Relaxed crystal structures

NbPtAl (F-43m), relaxed in r2SCANh:
{"group": "F-43m", "cell": {"a": 6.03}, "sites": [["Nb", "4a", 0, 0, 0], ["Al", "4b", 0.5, 0.5, 0.5], ["Pt", "4c", 0.25, 0.25, 0.25]]}

WPtZn (F-43m), relaxed in r2SCAN:
{"group": "F-43m", "cell": {"a": 5.909}, "sites": [["W", "4a", 0, 0, 0], ["Zn", "4b", 0.5, 0.5, 0.5], ["Pt", "4c", 0.25, 0.25, 0.25]]}

TiPtAl (Pnma), no spin, relaxed in r2SCAN:
{"group": "Pnma", "cell": {"a": 6.233, "b": 4.147, "c": 7.401}, "sites": [["Ti", "4c", 0.0125, 0.25, 0.1889], ["Pt", "4c", 0.2479, 0.25, 0.8998], ["Al", "4c", 0.1549, 0.25, 0.5714]]}
